Relaxed structures from a DFT study of gaseous Rh(thd)(CO); name: carbonyl(2,2,6,6-tetramethyl-3,5-heptanedionato)rhodium

They can include metastable forms and fragments. An ion may have rearranged or come apart. Learned potentials proposed many of the starting structures.

The neutral form of Rh(thd)(CO) (12 C, 19 H, 3 O and 1 Rh atoms, singlet), relaxed in ωB97X-D3(BJ):
35
pbc="F F F"
Rh 0.667 2.751 -1.255
C 0.893 -1.526 -3.224
C 1.398 -1.455 -1.77
C 2.934 -1.349 -1.757
C 0.972 -2.725 -1.024
C 0.839 -0.165 -1.149
O 1.184 0.899 -1.759
C 0.021 -0.192 -0.007
C -0.539 0.926 0.638
C -1.425 0.763 1.888
C -1.615 -0.698 2.315
C -0.758 1.542 3.036
C -2.8 1.379 1.568
O -0.399 2.147 0.298
H 1.205 -0.639 -3.792
H 1.302 -2.422 -3.719
H -0.207 -1.589 -3.256
H 3.271 -0.46 -2.308
H 3.376 -2.242 -2.229
H 3.316 -1.282 -0.725
H 1.326 -2.725 0.018
H 1.409 -3.604 -1.525
H -0.121 -2.852 -1.022
H -0.201 -1.163 0.418
H -2.106 -1.294 1.53
H -2.258 -0.732 3.209
H -0.659 -1.178 2.574
H -0.634 2.602 2.772
H 0.236 1.126 3.27
H -1.379 1.476 3.944
H -2.7 2.437 1.287
H -3.454 1.311 2.452
H -3.288 0.844 0.738
C 0.236 4.505 -0.851
O -0.044 5.583 -0.582

The cation of Rh(thd)(CO) (12 C, 19 H, 3 O and 1 Rh atoms, charge +1, doublet), relaxed in ωB97X-D3(BJ):
35
pbc="F F F"
Rh 1.209 2.16 -1.751
C 0.082 -2.199 -2.946
C 0.757 -2.058 -1.566
C 2.263 -2.372 -1.678
C 0.103 -3.026 -0.572
C 0.623 -0.599 -1.138
O 1.165 0.24 -1.949
C -0.037 -0.209 0.04
C -0.2 1.097 0.501
C -0.946 1.422 1.801
C -1.451 0.163 2.516
C 0.027 2.18 2.726
C -2.146 2.321 1.438
O 0.234 2.174 -0.084
H 0.56 -1.553 -3.696
H 0.171 -3.242 -3.286
H -0.989 -1.95 -2.895
H 2.755 -1.727 -2.42
H 2.391 -3.418 -1.993
H 2.77 -2.246 -0.708
H 0.565 -2.969 0.425
H 0.236 -4.054 -0.939
H -0.98 -2.849 -0.475
H -0.459 -0.998 0.65
H -2.17 -0.401 1.902
H -1.971 0.464 3.437
H -0.626 -0.506 2.807
H 0.368 3.122 2.272
H 0.908 1.565 2.969
H -0.485 2.422 3.669
H -1.82 3.263 0.974
H -2.703 2.566 2.354
H -2.835 1.807 0.75
C 1.304 4.145 -1.629
O 1.326 5.261 -1.507

The anion of Rh(thd)(CO) (12 C, 19 H, 3 O and 1 Rh atoms, charge -1, doublet), relaxed in ωB97X-D3(BJ):
35
pbc="F F F"
Rh 1.082 2.984 -1.199
C 2.951 -1.481 -1.537
C 1.419 -1.471 -1.684
C 0.847 -2.748 -1.054
C 1.047 -1.437 -3.177
C 0.902 -0.151 -1.048
O 1.384 0.885 -1.582
C -0.016 -0.196 0.018
C -0.566 0.936 0.685
C -1.574 0.723 1.853
C -1.879 -0.745 2.177
C -0.976 1.401 3.098
C -2.881 1.434 1.459
O -0.325 2.134 0.431
H 3.241 -1.509 -0.473
H 3.382 -2.366 -2.037
H 3.381 -0.573 -1.983
H 1.102 -2.824 0.015
H 1.266 -3.632 -1.564
H -0.249 -2.792 -1.149
H -0.048 -1.433 -3.306
H 1.453 -2.322 -3.697
H 1.448 -0.528 -3.648
H -0.331 -1.175 0.36
H -2.325 -1.269 1.317
H -2.597 -0.799 3.013
H -0.972 -1.293 2.478
H -0.749 2.455 2.883
H -0.039 0.905 3.401
H -1.683 1.349 3.944
H -2.681 2.488 1.221
H -3.614 1.382 2.283
H -3.33 0.963 0.569
C 1.006 4.771 -1.088
O 0.924 5.935 -0.979
